Relaxed surfaces of SnO2 (Pbcn)

Miller indices refer to the conventional cell with roughly a = 4.7 Å, b = 5.7 Å, c = 5.2 Å. A slab's termination, or an adsorbate's site, needn't be the most stable one. Unless it was free, the lattice is the bulk crystal's, which may come from another functional.

A (111) slab (24 O and 12 Sn atoms), relaxed in r2SCAN+rVV10:
36
Lattice="7.0427 0 0 3.1638 6.7139 0 0 0 22.7418" pbc="T T F"
O 3.305 6.234 7.192
O 5.343 3.874 7.546
O 7.485 5.934 7.454
O 2.218 3.47 8.045
Sn 7.208 4.105 8.134
Sn 5.715 0.446 8.189
O 7.181 1.972 8.326
Sn 3.84 4.797 8.447
Sn 2.098 1.517 8.719
O 4.168 1.568 9.005
O 5.195 6.309 9.256
O 9.454 5.963 9.718
O 7.143 4.3 10.151
O 4.343 4.093 10.366
O 2.124 2.125 10.652
Sn 4.166 2.207 11.067
Sn 5.713 5.517 11.064
O 6.164 1.69 11.22
O 4.043 0.138 11.522
Sn 7.658 3.024 11.678
Sn 9.205 6.334 11.675
O 4.204 6.417 12.09
O 9.028 4.449 12.376
O 6.227 4.242 12.591
O 3.916 2.579 13.024
O 1.133 2.233 13.486
O 6.038 0.26 13.736
Sn 1.066 0.311 14.023
Sn 2.488 3.744 14.295
O 6.189 6.57 14.416
Sn 4.492 1.382 14.552
Sn 6.162 4.437 14.608
O 4.11 5.071 14.697
O 8.027 4.668 15.195
O 5.886 2.608 15.288
O 3.022 2.307 15.549

A (111) slab with CO added as an adsorbate (1 C, 25 O and 12 Sn atoms), relaxed in r2SCAN+rVV10 with the first 22 atoms held:
38
Lattice="7.0427 0 0 3.1638 6.7139 0 0 0 22.7418" pbc="T T F"
O 3.305 6.234 5.942
O 7.485 5.934 6.204
O 5.343 3.874 6.296
O 2.218 3.47 6.795
Sn 5.715 0.446 6.939
Sn 7.208 4.105 6.884
O 7.181 1.972 7.076
Sn 3.84 4.797 7.197
Sn 2.098 1.517 7.469
O 4.168 1.568 7.755
O 5.195 6.309 8.006
O 9.454 5.963 8.468
O 7.143 4.3 8.901
O 4.343 4.093 9.116
O 2.124 2.125 9.402
Sn 4.166 2.207 9.817
Sn 5.713 5.517 9.814
O 6.164 1.69 9.97
O 4.043 0.138 10.272
Sn 7.658 3.024 10.428
Sn 9.205 6.334 10.425
O 4.204 6.417 10.84
O 9.031 4.447 11.083
O 6.193 4.19 11.324
O 3.863 2.502 11.826
O 1.13 2.241 12.187
O 6.033 0.157 12.466
Sn 1.036 0.296 12.903
Sn 2.473 3.726 12.948
O 6.265 6.434 13.109
Sn 4.483 1.196 13.234
Sn 6.131 4.313 13.334
O 4.101 4.93 13.414
O 7.998 4.469 13.976
O 5.695 2.51 14.062
O 2.844 2.131 14.352
C 1.703 1.364 14.768
O 1.378 1.338 15.899

A (111) slab with CO added as an adsorbate (1 C, 25 O and 12 Sn atoms), relaxed in r2SCAN+rVV10 with the first 22 atoms held:
38
Lattice="7.0427 0 0 3.1638 6.7139 0 0 0 22.7418" pbc="T T F"
O 3.305 6.234 5.942
O 7.485 5.934 6.204
O 5.343 3.874 6.296
O 2.218 3.47 6.795
Sn 5.715 0.446 6.939
Sn 7.208 4.105 6.884
O 7.181 1.972 7.076
Sn 3.84 4.797 7.197
Sn 2.098 1.517 7.469
O 4.168 1.568 7.755
O 5.195 6.309 8.006
O 9.454 5.963 8.468
O 7.143 4.3 8.901
O 4.343 4.093 9.116
O 2.124 2.125 9.402
Sn 4.166 2.207 9.817
Sn 5.713 5.517 9.814
O 6.164 1.69 9.97
O 4.043 0.138 10.272
Sn 7.658 3.024 10.428
Sn 9.205 6.334 10.425
O 4.204 6.417 10.84
O 9.027 4.448 11.127
O 6.224 4.241 11.337
O 3.922 2.555 11.793
O 1.122 2.242 12.242
O 6.044 0.275 12.471
Sn 1.061 0.313 12.762
Sn 2.497 3.729 13.035
O 6.172 6.566 13.162
Sn 6.152 4.448 13.344
Sn 4.5 1.363 13.364
O 4.091 5.077 13.456
O 8.031 4.676 13.942
O 5.874 2.647 14.065
O 3.006 2.31 14.315
C 5.116 0.081 15.36
O 8.613 6.389 16.352

A (111) slab (24 O and 12 Sn atoms), relaxed in HSE06+D4 with the first 22 atoms held:
36
Lattice="7.0427 0 0 3.1638 6.7139 0 0 0 22.7418" pbc="T T F"
O 3.305 6.234 5.942
O 7.485 5.934 6.204
O 5.343 3.874 6.296
O 2.218 3.47 6.795
Sn 5.715 0.446 6.939
Sn 7.208 4.105 6.884
O 7.181 1.972 7.076
Sn 3.84 4.797 7.197
Sn 2.098 1.517 7.469
O 4.168 1.568 7.755
O 5.195 6.309 8.006
O 9.454 5.963 8.468
O 7.143 4.3 8.901
O 4.343 4.093 9.116
O 2.124 2.125 9.402
Sn 4.166 2.207 9.817
Sn 5.713 5.517 9.814
O 6.164 1.69 9.97
O 4.043 0.138 10.272
Sn 7.658 3.024 10.428
Sn 9.205 6.334 10.425
O 4.204 6.417 10.84
O 9.017 4.455 11.124
O 6.232 4.247 11.33
O 3.91 2.585 11.757
O 1.138 2.229 12.222
O 6.039 0.28 12.475
Sn 1.064 0.314 12.751
Sn 2.485 3.75 13.031
O 6.179 6.585 13.156
Sn 4.485 1.398 13.276
Sn 6.155 4.452 13.335
O 4.107 5.084 13.418
O 8.017 4.664 13.911
O 5.86 2.633 14.006
O 3.028 2.32 14.272

A (111) slab with CO added as an adsorbate (1 C, 25 O and 12 Sn atoms), relaxed in HSE06+D4 with the first 22 atoms held:
38
Lattice="7.0427 0 0 3.1638 6.7139 0 0 0 22.7418" pbc="T T F"
O 3.305 6.234 5.942
O 7.485 5.934 6.204
O 5.343 3.874 6.296
O 2.218 3.47 6.795
Sn 5.715 0.446 6.939
Sn 7.208 4.105 6.884
O 7.181 1.972 7.076
Sn 3.84 4.797 7.197
Sn 2.098 1.517 7.469
O 4.168 1.568 7.755
O 5.195 6.309 8.006
O 9.454 5.963 8.468
O 7.143 4.3 8.901
O 4.343 4.093 9.116
O 2.124 2.125 9.402
Sn 4.166 2.207 9.817
Sn 5.713 5.517 9.814
O 6.164 1.69 9.97
O 4.043 0.138 10.272
Sn 7.658 3.024 10.428
Sn 9.205 6.334 10.425
O 4.204 6.417 10.84
O 9.02 4.454 11.081
O 6.196 4.193 11.314
O 3.855 2.502 11.811
O 1.138 2.238 12.168
O 6.035 0.173 12.453
Sn 1.036 0.297 12.881
Sn 2.468 3.726 12.931
O 6.266 6.438 13.093
Sn 4.476 1.198 13.205
Sn 6.122 4.318 13.313
O 4.097 4.933 13.379
O 7.986 4.462 13.937
O 5.661 2.527 14.027
O 2.827 2.126 14.32
C 1.71 1.354 14.726
O 1.391 1.302 15.854
